Relaxed structures from a DFT study of an O vacancy holding one H in amorphous In-Ga-Zn oxide (In:Ga:Zn = 1:4:1)

They can include metastable forms and reference structures, such as a clean host or a free molecule. Learned potentials proposed many of the starting structures, and made any amorphous part.

A periodic cell (Ga48HIn12O101Zn12, charge +1), relaxed in r2SCAN:
174
Lattice="12.821 0 0 0 12.821 0 0 0 12.821" pbc="T T T"
O 6.051 4.981 0.125
O 10.871 1.598 0.225
Ga 4.436 1.323 0.307
O 11.849 11.386 0.274
O 6.266 1.876 0.49
O 8.752 3.823 0.525
O 0.244 7.807 0.522
O 10.424 8.958 0.478
In 3.619 11.229 0.482
O 1.402 4.889 0.599
Ga 12.684 1.596 0.658
In 4.515 6.347 0.711
O 10.619 6.222 0.831
O 2.771 7.444 0.794
Ga 6.922 3.576 0.93
Zn 7.698 7.368 0.858
O 7.671 9.34 1.119
O 3.527 2.864 1.194
O 1.681 10.397 1.214
Ga 7.405 0.554 1.354
O 0.697 0.233 1.58
Ga 11.511 7.745 1.569
O 3.801 0.175 1.679
Ga 9.522 5.058 1.734
O 5.919 7.514 1.776
Ga 1.445 8.635 1.803
Ga 9.338 9.731 1.752
Ga 0.077 11.249 1.87
Zn 10.069 2.206 1.954
O 0.019 2.91 2.058
O 4.491 10.161 2.09
Ga 0.558 4.704 2.24
Ga 6.124 9.332 2.181
O 8.308 1.717 2.424
O 8.286 6.238 2.431
O 12.409 9.29 2.445
Zn 2.301 0.938 2.554
O 6.547 12.359 2.587
O 6.634 3.852 2.733
O 9.442 11.288 2.703
O 4.268 5.513 2.772
O 12.45 6.251 2.769
O 10.366 3.944 2.879
Zn 3.522 3.676 2.995
Zn 6.282 5.742 2.988
O 10.059 8.509 3.091
O 11.02 1.034 3.165
Zn 5.127 0.593 3.576
Ga 12.497 1.964 3.625
O 1.76 4.51 3.605
O 1.776 8.029 3.564
Ga 7.804 11.549 3.674
O 12.198 11.452 3.682
Ga 7.547 2.639 3.823
O 6.952 9.884 3.777
Ga 3.819 10.401 3.828
O 3.611 1.929 3.934
Ga 11.351 9.657 4.043
In 3.312 6.776 4.125
O 1.159 1.036 4.202
O 2.042 10.881 4.176
Ga 10.525 12.405 4.198
In 8.775 7.166 4.262
O 4.33 8.679 4.427
Ga 12.212 6.721 4.511
O 6.392 1.611 4.745
Ga 10.352 4.162 4.742
O 6.614 6.642 4.653
O 4.558 11.867 4.669
O 10.478 6.078 4.789
O 8.762 12.618 4.821
O 12.048 3.112 5.021
O 8.647 3.448 5.041
Ga 0.741 12.184 5.035
O 12.238 8.422 5.148
In 1.33 9.298 5.316
Zn 1.073 4.319 5.404
In 6.234 8.741 5.421
O 10.462 10.492 5.497
Ga 2.812 1.56 5.582
O 11.654 0.217 5.737
O 8.286 8.436 5.778
O 2.682 5.854 5.91
O 0.059 5.981 6.164
Zn 5.758 2.489 6.326
O 5.088 4.345 6.338
Ga 6.178 5.819 6.282
O 1.915 0.129 6.416
O 2.268 3.154 6.435
O 0.365 10.896 6.393
Ga 4.878 12.097 6.454
Ga 11.529 1.957 6.567
O 4.355 1.116 6.681
O 10.47 4.277 6.671
O 5.102 10.053 6.741
In 8.339 0.417 6.795
O 2.47 8.422 6.846
O 7.799 5.32 6.878
O 6.667 12.105 6.882
Ga 8.759 3.506 7.047
O 5.404 7.347 6.967
Ga 11.346 11.463 6.992
O 9.779 1.851 7.057
In 9.664 9.081 7.123
Ga 3.455 4.501 7.182
Ga 11.275 5.795 7.247
Ga 1.56 6.815 7.29
Ga 4.177 8.597 7.488
O 7.269 2.368 7.591
O 12.645 2.569 7.839
O 9.983 7.004 7.843
O 9.557 11.793 7.816
Ga 1.272 12.309 8.014
O 11.29 9.899 8.168
Zn 1.713 2.535 8.344
O 12.277 12.568 8.296
O 2.575 5.699 8.408
Ga 8.546 5.926 8.441
O 0.412 7.797 8.454
O 7.992 9.46 8.465
In 6.307 10.752 8.455
O 4.467 11.929 8.592
Zn 4.26 1.105 8.692
O 3.667 3.268 8.715
O 12.105 5.286 8.784
Ga 0.11 9.544 8.919
O 1.596 10.691 8.906
O 8.753 4.147 8.961
O 2.213 0.749 9.189
O 4.581 9.163 9.228
Ga 7.257 2.975 9.431
Ga 12.1 3.581 9.408
Ga 9.172 11.277 9.579
O 7.524 6.841 9.661
Ga 11.545 0.493 9.797
O 5.671 1.792 9.875
Zn 12.419 6.78 9.941
O 7.403 11.769 9.892
O 11.057 2.218 10.019
O 1.072 3.531 9.975
Ga 2.1 5.044 10.069
Ga 8.057 8.544 10.081
In 3.34 10.952 10.054
O 6.134 4.34 10.203
Ga 4.533 3.295 10.402
O 10.288 12.286 10.628
O 9.379 9.697 10.67
O 8.105 2.052 10.797
O 12.53 9.876 10.808
O 1.276 6.458 10.889
O 10.951 7.452 10.932
Ga 5.096 8.637 10.941
O 0.082 0.229 11.016
H 6.727 9.135 10.967
Ga 1.854 0.98 11.061
In 6.816 0.419 11.24
O 10.818 4.594 11.222
Ga 6.676 5.791 11.241
O 3.374 4.562 11.37
O 3.511 1.97 11.523
Ga 10.942 9.187 11.547
In 9.799 2.871 11.586
O 5.232 6.977 11.563
O 4.017 9.855 11.715
O 2.209 11.918 11.664
Ga 0.34 11.374 11.757
Ga 10.104 6.115 11.859
O 8.264 6.519 12.066
O 5.057 12.563 12.198
O 1.131 2.196 12.332
Ga 2.453 3.46 12.64
Zn 10.223 12.501 12.591
Ga 1.412 6.594 12.673
O 8.301 12.678 12.779

A periodic cell (Ga48HIn12O101Zn12, charge +1), relaxed in HSE06:
174
Lattice="12.821 0 0 0 12.821 0 0 0 12.821" pbc="T T T"
O 6.034 4.997 0.149
O 10.872 1.611 0.222
Ga 4.441 1.323 0.312
O 11.867 11.404 0.268
O 6.26 1.897 0.513
O 8.741 3.832 0.538
O 0.26 7.79 0.532
O 10.437 8.984 0.465
In 3.629 11.231 0.473
O 1.407 4.88 0.605
Ga 12.684 1.606 0.655
In 4.526 6.373 0.738
O 10.598 6.249 0.848
O 2.779 7.438 0.775
Ga 6.915 3.593 0.944
Zn 7.696 7.37 0.872
O 7.681 9.341 1.134
O 3.521 2.861 1.194
O 1.695 10.399 1.221
Ga 7.399 0.576 1.355
O 0.69 0.247 1.585
Ga 11.519 7.758 1.559
O 3.784 0.169 1.658
Ga 9.514 5.064 1.739
O 5.921 7.529 1.794
Ga 1.452 8.637 1.795
Ga 9.349 9.729 1.751
Ga 0.09 11.256 1.859
Zn 10.069 2.211 1.963
O 12.811 2.912 2.053
O 4.502 10.172 2.088
Ga 0.554 4.696 2.24
Ga 6.132 9.345 2.188
O 8.304 1.727 2.431
O 8.287 6.246 2.446
O 12.415 9.291 2.431
Zn 2.301 0.933 2.556
O 6.56 12.377 2.593
O 6.637 3.867 2.744
O 9.446 11.278 2.708
O 4.26 5.537 2.797
O 12.462 6.242 2.778
O 10.351 3.953 2.885
Zn 3.513 3.68 2.992
Zn 6.28 5.751 3.009
O 10.072 8.511 3.082
O 11.017 1.025 3.166
Zn 5.138 0.598 3.597
Ga 12.492 1.958 3.62
O 1.744 4.463 3.599
O 1.813 8.05 3.55
O 12.206 11.445 3.671
Ga 7.811 11.551 3.665
Ga 7.546 2.651 3.827
O 6.944 9.898 3.785
Ga 3.83 10.405 3.825
O 3.603 1.917 3.939
Ga 11.363 9.656 4.032
In 3.332 6.808 4.145
O 1.149 1.032 4.203
O 2.06 10.884 4.19
Ga 10.529 12.395 4.194
In 8.787 7.174 4.258
O 4.349 8.693 4.44
Ga 12.202 6.715 4.511
O 6.39 1.633 4.75
Ga 10.343 4.159 4.745
O 6.632 6.649 4.67
O 4.57 11.862 4.676
O 10.472 6.079 4.789
O 8.768 12.597 4.827
O 12.027 3.097 5.016
O 8.643 3.45 5.049
Ga 0.742 12.183 5.031
O 12.264 8.421 5.118
In 1.336 9.303 5.302
Zn 1.088 4.328 5.404
In 6.25 8.745 5.428
O 10.475 10.482 5.49
Ga 2.812 1.556 5.585
O 11.647 0.204 5.732
O 8.301 8.455 5.754
O 2.675 5.858 5.898
O 0.051 5.983 6.168
Zn 5.763 2.488 6.346
Ga 6.18 5.825 6.29
O 1.902 0.137 6.418
O 2.275 3.153 6.436
O 5.088 4.355 6.351
O 0.37 10.895 6.378
Ga 11.523 1.945 6.548
Ga 4.894 12.101 6.451
O 4.351 1.105 6.689
O 10.461 4.28 6.668
In 8.36 0.408 6.79
O 2.47 8.418 6.824
O 5.126 10.06 6.754
O 7.785 5.315 6.899
O 6.668 12.14 6.912
O 9.777 1.847 7.048
O 5.398 7.357 6.954
Ga 11.353 11.448 6.979
Ga 8.756 3.504 7.053
In 9.65 9.087 7.123
Ga 3.456 4.499 7.183
Ga 11.265 5.794 7.246
Ga 1.559 6.818 7.286
Ga 4.176 8.606 7.473
O 7.276 2.367 7.603
O 12.642 2.542 7.822
O 9.971 7.005 7.827
O 9.555 11.776 7.817
Ga 1.262 12.312 8.012
O 11.296 9.88 8.137
Zn 1.721 2.524 8.337
O 12.268 12.555 8.293
O 2.564 5.69 8.395
Ga 8.548 5.92 8.449
O 7.951 9.446 8.43
O 0.424 7.79 8.469
In 6.314 10.777 8.458
O 4.471 11.907 8.618
Zn 4.264 1.085 8.704
O 3.674 3.27 8.715
O 12.065 5.273 8.791
Ga 0.102 9.535 8.913
O 1.582 10.689 8.896
O 8.751 4.144 8.961
O 2.213 0.742 9.186
O 4.519 9.134 9.227
Ga 7.262 2.974 9.44
Ga 12.108 3.558 9.368
Ga 9.179 11.292 9.585
O 7.539 6.836 9.675
Ga 11.55 0.5 9.79
O 5.676 1.788 9.881
O 1.068 3.529 9.946
Zn 12.42 6.757 9.95
O 7.411 11.761 9.905
O 11.062 2.223 10.022
Ga 8.028 8.555 10.048
In 3.317 10.922 10.04
Ga 2.103 5.031 10.058
O 6.141 4.327 10.233
Ga 4.535 3.284 10.399
O 9.376 9.683 10.622
O 10.296 12.293 10.626
O 8.11 2.049 10.804
O 12.512 9.878 10.795
O 1.276 6.43 10.895
O 10.95 7.441 10.942
Ga 5.069 8.626 10.924
H 6.708 9.153 10.936
O 0.092 0.225 10.995
Ga 1.864 0.966 11.061
In 6.825 0.416 11.244
O 10.787 4.6 11.258
Ga 6.668 5.79 11.259
O 3.365 4.535 11.355
O 3.515 1.951 11.526
Ga 10.925 9.177 11.524
In 9.797 2.877 11.587
O 5.237 6.987 11.58
O 2.204 11.902 11.648
O 4.034 9.876 11.703
Ga 0.329 11.375 11.737
Ga 10.086 6.122 11.877
O 8.249 6.508 12.084
O 5.09 12.572 12.224
O 1.135 2.188 12.323
Ga 2.454 3.45 12.639
Zn 10.226 12.523 12.588
Ga 1.42 6.578 12.674
O 8.297 12.694 12.787

A periodic cell (Ga48In12O102Zn12), relaxed in r2SCAN:
174
Lattice="12.821 0 0 0 12.821 0 0 0 12.821" pbc="T T T"
O 6.042 4.947 0.134
O 10.875 1.583 0.206
Ga 4.456 1.3 0.321
O 11.855 11.375 0.263
O 6.278 1.861 0.54
O 0.266 7.792 0.52
O 10.435 8.954 0.494
In 3.638 11.202 0.464
Ga 12.686 1.58 0.647
O 8.773 3.786 0.578
O 1.429 4.875 0.601
In 4.535 6.338 0.732
O 2.79 7.429 0.785
O 10.636 6.221 0.851
Zn 7.674 7.361 0.87
Ga 6.929 3.564 0.95
O 3.54 2.844 1.212
O 7.661 9.32 1.165
O 1.69 10.384 1.22
Ga 7.406 0.537 1.395
O 0.698 0.22 1.568
Ga 11.535 7.743 1.564
O 3.784 0.14 1.657
Ga 9.527 5.064 1.749
O 5.917 7.493 1.837
Ga 1.478 8.62 1.788
Ga 9.335 9.72 1.759
Zn 10.053 2.219 1.93
Ga 0.088 11.236 1.854
O 12.805 2.906 2.024
O 4.507 10.164 2.12
Ga 0.574 4.677 2.234
Ga 6.123 9.309 2.245
O 8.273 6.22 2.448
O 8.317 1.688 2.476
O 12.419 9.263 2.455
Zn 2.314 0.897 2.56
O 6.55 12.35 2.646
O 9.433 11.28 2.712
O 6.616 3.827 2.756
O 4.253 5.506 2.806
O 12.496 6.235 2.772
O 10.37 3.942 2.887
Zn 3.533 3.646 3.014
Zn 6.27 5.715 3.028
O 11.026 1.046 3.13
O 10.043 8.509 3.104
O 1.83 8.04 3.546
Ga 12.501 1.977 3.607
O 1.747 4.381 3.596
Zn 5.181 0.561 3.695
O 12.178 11.443 3.654
Ga 7.816 11.525 3.721
O 6.967 9.861 3.841
Ga 3.828 10.416 3.847
Ga 7.552 2.637 3.854
O 3.668 1.88 3.97
Ga 11.337 9.654 4.031
O 2.048 10.91 4.146
O 1.166 1.044 4.173
In 3.379 6.823 4.178
Ga 10.524 12.431 4.164
In 8.748 7.161 4.266
Ga 12.205 6.702 4.503
O 4.376 8.714 4.47
Ga 10.353 4.167 4.743
O 6.58 6.635 4.688
O 6.447 1.599 4.83
O 10.47 6.081 4.76
O 4.587 11.819 4.774
O 8.784 12.602 4.848
O 12.052 3.115 5.011
O 8.62 3.523 5.043
Ga 0.734 12.205 5.013
O 12.22 8.403 5.138
In 1.3 9.314 5.257
Zn 1.097 4.284 5.403
In 6.24 8.754 5.529
O 10.466 10.464 5.503
Ga 2.876 1.532 5.618
O 11.682 0.236 5.686
O 8.283 8.37 5.831
O 2.692 5.801 5.881
O 0.072 5.963 6.152
Ga 6.184 5.81 6.324
O 0.345 10.901 6.335
O 1.93 0.12 6.398
Zn 5.768 2.464 6.402
O 2.302 3.124 6.443
O 5.112 4.322 6.367
Ga 11.543 1.957 6.559
Ga 4.892 12.016 6.576
O 10.48 4.296 6.666
O 2.446 8.362 6.702
In 8.333 0.419 6.837
O 4.386 1.067 6.76
O 7.807 5.334 6.929
O 5.127 9.976 6.945
O 6.696 12.034 6.907
O 9.777 1.885 6.973
O 5.368 7.312 7.02
Ga 11.367 11.503 6.968
Ga 8.769 3.527 7.051
In 9.782 9.029 7.053
Ga 3.466 4.499 7.182
Ga 11.317 5.78 7.257
Ga 1.541 6.81 7.262
O 7.298 2.376 7.635
Ga 4.086 8.524 7.553
O 12.661 2.621 7.81
O 10.042 6.999 7.836
O 9.703 11.973 7.813
Ga 1.289 12.37 8.018
O 11.301 9.954 8.183
O 12.31 12.664 8.239
Zn 1.731 2.552 8.35
O 2.54 5.688 8.381
O 0.396 7.804 8.431
O 8.292 9.656 8.416
Ga 8.603 5.937 8.471
In 6.404 10.782 8.611
O 3.671 3.303 8.736
O 4.476 11.857 8.677
Zn 4.282 1.05 8.775
O 12.122 5.29 8.807
Ga 0.103 9.548 8.916
O 1.53 10.741 8.872
O 8.799 4.152 8.98
O 2.243 0.777 9.186
O 3.794 8.784 9.324
Ga 12.112 3.579 9.409
Ga 7.285 2.998 9.462
Ga 9.259 11.252 9.495
O 7.637 6.88 9.699
O 7.593 12.072 9.723
Ga 11.546 0.496 9.768
O 5.685 1.816 9.9
Zn 12.432 6.801 9.949
O 11.046 2.222 9.995
O 1.077 3.522 9.986
Ga 8.043 8.648 9.989
In 3.249 10.812 10.046
Ga 2.11 5.036 10.057
O 6.151 4.381 10.19
O 6.395 9.42 10.269
Ga 4.555 3.315 10.406
O 10.368 12.227 10.62
Ga 4.885 8.559 10.83
O 9.337 9.74 10.758
O 12.532 9.863 10.81
O 8.087 2.126 10.883
O 1.279 6.44 10.889
O 10.958 7.462 10.943
O 0.095 0.245 10.984
Ga 1.876 0.968 11.069
In 6.864 0.414 11.256
O 10.853 4.603 11.252
Ga 6.704 5.809 11.257
O 3.384 4.565 11.372
O 3.53 1.966 11.536
Ga 10.918 9.205 11.549
In 9.826 2.886 11.599
O 5.31 7.014 11.634
Ga 0.325 11.387 11.73
O 2.199 11.916 11.65
O 3.915 9.804 11.752
Ga 10.119 6.125 11.873
O 8.279 6.428 12.141
O 5.113 12.558 12.221
O 1.15 2.182 12.338
Ga 2.479 3.442 12.645
Zn 10.223 12.487 12.563
Ga 1.431 6.576 12.668
O 8.313 12.674 12.817

A periodic cell (Ga48In12O102Zn12), relaxed in HSE06:
174
Lattice="12.821 0 0 0 12.821 0 0 0 12.821" pbc="T T T"
O 8.309 12.692 0.008
O 10.873 1.6 0.203
O 6.03 4.973 0.157
Ga 4.458 1.294 0.311
O 11.868 11.391 0.257
O 0.275 7.771 0.532
O 10.447 8.98 0.489
In 3.639 11.198 0.454
Ga 12.684 1.592 0.641
O 6.268 1.881 0.556
O 8.753 3.802 0.585
O 1.436 4.864 0.608
In 4.543 6.37 0.748
O 2.791 7.421 0.773
O 10.604 6.252 0.874
Zn 7.672 7.367 0.888
Ga 6.916 3.582 0.962
O 3.539 2.839 1.207
O 7.669 9.325 1.181
O 1.695 10.383 1.229
Ga 7.396 0.56 1.397
O 3.754 0.132 1.613
O 0.684 0.234 1.571
Ga 11.535 7.757 1.555
Ga 9.512 5.069 1.755
O 5.913 7.513 1.847
Ga 1.475 8.62 1.787
Ga 9.345 9.721 1.762
Ga 0.094 11.245 1.843
Zn 10.052 2.222 1.939
O 12.781 2.908 2.021
O 4.517 10.181 2.121
Ga 0.576 4.667 2.236
Ga 6.129 9.326 2.248
O 12.423 9.256 2.445
O 8.309 1.705 2.48
O 8.269 6.229 2.465
Zn 2.315 0.891 2.557
O 9.436 11.274 2.719
O 6.559 12.373 2.657
O 6.61 3.84 2.766
O 4.246 5.529 2.821
O 12.508 6.218 2.783
O 10.353 3.949 2.889
Zn 3.534 3.647 3.005
Zn 6.265 5.726 3.045
O 11.021 1.037 3.133
O 10.052 8.513 3.103
O 1.853 8.053 3.539
Ga 12.498 1.966 3.6
O 1.741 4.339 3.591
O 12.182 11.433 3.644
Zn 5.202 0.567 3.737
Ga 7.82 11.527 3.713
O 6.953 9.878 3.846
Ga 3.84 10.42 3.849
Ga 7.552 2.655 3.857
O 3.662 1.862 3.971
Ga 11.351 9.65 4.026
O 1.155 1.033 4.169
In 3.385 6.843 4.188
O 2.065 10.907 4.163
Ga 10.527 12.42 4.16
In 8.76 7.167 4.266
Ga 12.201 6.698 4.502
O 4.383 8.719 4.479
Ga 10.348 4.166 4.744
O 6.595 6.639 4.702
O 6.452 1.626 4.842
O 10.469 6.082 4.761
O 4.594 11.815 4.789
O 8.789 12.579 4.856
O 12.033 3.1 5.001
O 8.62 3.528 5.048
Ga 0.738 12.201 5.011
O 12.25 8.401 5.114
In 1.312 9.316 5.253
Zn 1.115 4.294 5.4
In 6.247 8.752 5.527
O 10.48 10.447 5.504
Ga 2.881 1.526 5.622
O 11.676 0.221 5.682
O 8.29 8.387 5.808
O 2.688 5.81 5.872
O 0.067 5.965 6.155
Ga 6.186 5.816 6.33
O 0.352 10.899 6.324
O 1.919 0.13 6.4
Zn 5.774 2.469 6.425
O 2.314 3.125 6.439
O 5.111 4.333 6.379
Ga 11.536 1.945 6.533
Ga 4.906 12.014 6.585
O 10.476 4.296 6.661
O 2.445 8.364 6.703
In 8.352 0.409 6.832
O 4.385 1.06 6.765
O 7.797 5.33 6.943
O 5.15 9.977 6.946
O 6.698 12.063 6.944
O 9.774 1.881 6.96
O 5.366 7.321 7.01
Ga 11.372 11.488 6.962
Ga 8.768 3.525 7.054
In 9.768 9.034 7.053
Ga 3.466 4.503 7.18
Ga 11.309 5.778 7.255
Ga 1.537 6.816 7.265
Ga 4.092 8.535 7.544
O 7.307 2.376 7.647
O 12.664 2.588 7.785
O 10.033 6.997 7.817
O 9.704 11.96 7.814
Ga 1.281 12.365 8.015
O 11.308 9.935 8.158
O 12.304 12.647 8.24
Zn 1.746 2.538 8.337
O 2.527 5.68 8.371
O 0.4 7.793 8.449
O 8.28 9.655 8.402
Ga 8.605 5.934 8.473
In 6.407 10.788 8.619
O 3.677 3.312 8.733
O 4.473 11.837 8.68
Zn 4.289 1.028 8.785
O 12.084 5.271 8.812
Ga 0.097 9.538 8.914
O 1.522 10.734 8.865
O 8.796 4.151 8.975
O 2.243 0.766 9.183
O 3.799 8.787 9.316
Ga 12.128 3.548 9.356
Ga 7.291 2.999 9.469
Ga 9.257 11.257 9.5
O 7.652 6.878 9.703
O 7.591 12.053 9.748
Ga 11.545 0.5 9.762
O 5.688 1.816 9.903
O 11.054 2.228 9.996
O 1.077 3.514 9.952
Ga 2.111 5.02 10.048
Zn 12.426 6.771 9.96
Ga 8.037 8.648 9.97
In 3.235 10.798 10.033
O 6.159 4.371 10.219
O 6.393 9.413 10.252
Ga 4.556 3.308 10.399
O 10.369 12.234 10.616
O 9.343 9.73 10.728
Ga 4.884 8.565 10.824
O 12.519 9.865 10.801
O 8.098 2.12 10.881
O 1.274 6.406 10.897
O 0.099 0.245 10.968
O 10.957 7.453 10.957
Ga 1.879 0.957 11.066
In 6.879 0.414 11.262
O 10.814 4.617 11.294
Ga 6.691 5.815 11.271
O 3.375 4.537 11.356
O 3.53 1.949 11.533
Ga 10.91 9.198 11.536
In 9.825 2.896 11.596
O 5.299 7.022 11.634
O 2.189 11.902 11.634
O 3.925 9.823 11.736
Ga 0.314 11.39 11.712
Ga 10.094 6.138 11.894
O 8.259 6.444 12.149
O 5.143 12.564 12.229
O 1.149 2.179 12.327
Ga 2.481 3.431 12.643
Zn 10.223 12.509 12.556
Ga 1.435 6.56 12.672

A periodic cell (Ga48HIn12O101Zn12, charge -1), relaxed in r2SCAN:
174
Lattice="12.821 0 0 0 12.821 0 0 0 12.821" pbc="T T T"
O 8.29 12.713 0.024
O 6.04 5.027 0.078
O 10.835 1.557 0.19
O 11.71 11.153 0.165
Ga 4.45 1.392 0.309
In 3.827 11.243 0.326
O 1.38 4.888 0.546
O 0.207 7.788 0.486
Ga 12.653 1.551 0.558
O 6.268 1.945 0.562
O 8.771 3.757 0.591
In 4.536 6.451 0.552
O 10.36 8.817 0.586
O 2.754 7.481 0.665
Zn 7.69 7.441 0.807
Ga 6.907 3.648 0.921
O 10.717 6.119 0.876
O 1.494 10.418 0.888
O 3.591 2.952 1.133
O 7.648 9.36 1.247
Ga 7.347 0.584 1.394
O 0.541 0.103 1.453
O 3.66 0.174 1.525
Ga 11.532 7.677 1.614
Ga 9.477 5.079 1.746
Ga 1.461 8.674 1.652
O 5.892 7.521 1.767
Ga 9.331 9.695 1.839
Ga 12.71 11.161 1.828
Zn 9.997 2.229 1.895
O 12.738 2.892 1.942
O 4.485 10.22 2.074
Ga 0.523 4.66 2.173
Ga 6.08 9.308 2.276
O 8.285 6.302 2.437
Zn 2.195 0.68 2.528
O 8.292 1.668 2.52
O 12.403 9.276 2.452
O 6.65 3.907 2.739
O 4.21 5.545 2.724
O 9.399 11.293 2.734
O 6.489 12.392 2.654
O 12.517 6.252 2.788
O 10.331 3.95 2.887
Zn 3.493 3.65 2.956
Zn 6.222 5.793 2.958
O 10.957 1.068 3.137
O 10.036 8.518 3.208
O 1.893 8.158 3.401
O 1.687 4.309 3.526
Ga 12.442 2.011 3.551
O 12.076 11.433 3.656
Ga 7.768 11.551 3.709
Zn 5.178 0.597 3.774
Ga 7.531 2.683 3.844
Ga 3.838 10.477 3.824
O 3.638 1.868 3.95
O 6.928 9.891 3.862
O 2.04 10.995 4.021
O 1.079 1.014 4.053
In 3.371 6.871 4.1
Ga 11.312 9.651 4.108
Ga 10.466 12.462 4.174
In 8.713 7.179 4.324
O 4.408 8.745 4.362
Ga 12.175 6.691 4.518
Ga 10.335 4.161 4.737
O 6.575 6.661 4.658
O 6.44 1.65 4.843
O 10.446 6.08 4.778
O 4.593 11.835 4.824
O 8.738 12.573 4.888
O 12.034 3.109 4.992
Ga 0.665 12.262 5.002
O 8.606 3.529 5.056
O 12.289 8.395 5.11
In 1.327 9.371 5.148
Zn 1.111 4.279 5.354
Ga 2.941 1.542 5.634
In 6.201 8.788 5.551
O 10.453 10.412 5.592
O 11.654 0.232 5.704
O 2.664 5.798 5.778
O 8.235 8.392 5.914
O 0.054 5.936 6.137
O 5.111 4.337 6.324
Ga 6.179 5.828 6.293
O 0.353 10.916 6.267
O 1.863 0.208 6.362
Zn 5.765 2.487 6.429
O 2.315 3.138 6.417
Ga 11.523 1.97 6.574
O 2.418 8.345 6.577
O 10.479 4.26 6.66
Ga 4.911 11.949 6.665
O 4.413 1.062 6.768
In 8.304 0.346 6.898
O 7.792 5.348 6.925
O 5.008 9.949 6.901
O 9.754 1.84 6.989
Ga 8.763 3.499 7.047
O 5.306 7.299 6.975
Ga 11.379 11.476 7.002
Ga 3.463 4.535 7.123
O 6.71 11.894 7.054
Ga 11.303 5.756 7.244
Ga 1.498 6.834 7.201
In 9.72 9.064 7.183
Ga 4.01 8.496 7.54
O 7.292 2.358 7.642
O 12.661 2.657 7.798
O 10.052 6.991 7.816
O 9.67 11.861 7.819
Ga 1.312 12.401 8.004
O 11.36 9.952 8.215
Zn 1.741 2.597 8.334
O 2.53 5.721 8.301
O 12.326 12.662 8.278
O 0.402 7.814 8.406
Ga 8.605 5.949 8.46
O 4.39 11.883 8.614
O 3.69 3.351 8.699
O 8.327 9.546 8.7
Zn 4.284 1.045 8.79
O 12.115 5.312 8.798
In 6.344 10.551 8.787
O 1.563 10.745 8.783
O 8.811 4.147 8.945
Ga 0.152 9.55 8.961
O 2.204 0.828 9.179
O 3.651 8.646 9.307
Ga 12.153 3.612 9.424
Ga 7.285 3.028 9.45
Ga 9.281 11.259 9.56
O 7.765 6.891 9.758
O 7.55 11.93 9.827
Ga 11.67 0.466 9.876
O 5.692 1.841 9.89
Zn 12.374 6.853 9.915
O 1.122 3.583 9.969
Ga 2.133 5.111 10.001
In 3.272 10.699 9.961
O 11.213 2.215 10.091
O 6.172 4.415 10.165
Ga 4.566 3.363 10.369
Ga 8.295 8.626 10.361
Ga 5.204 8.715 10.515
O 10.257 12.447 10.598
O 1.239 6.465 10.836
O 9.654 9.873 10.832
O 8.111 2.151 10.85
O 12.756 9.808 10.876
O 10.993 7.535 11.027
Ga 1.915 0.925 11.072
O 0.152 0.105 11.151
In 6.917 0.447 11.235
O 10.862 4.615 11.215
Ga 6.761 5.882 11.2
O 3.392 4.629 11.334
O 3.541 2.007 11.495
O 5.387 7.133 11.472
In 9.854 2.885 11.575
H 7.346 8.83 11.578
O 4.204 9.851 11.643
O 2.38 11.91 11.575
Ga 11.131 9.302 11.755
Ga 10.183 6.139 11.9
Ga 0.57 11.243 11.956
O 8.343 6.34 12.21
O 1.178 2.162 12.324
O 5.219 12.656 12.281
Zn 10.183 12.444 12.537
Ga 2.472 3.478 12.582
Ga 1.385 6.586 12.609
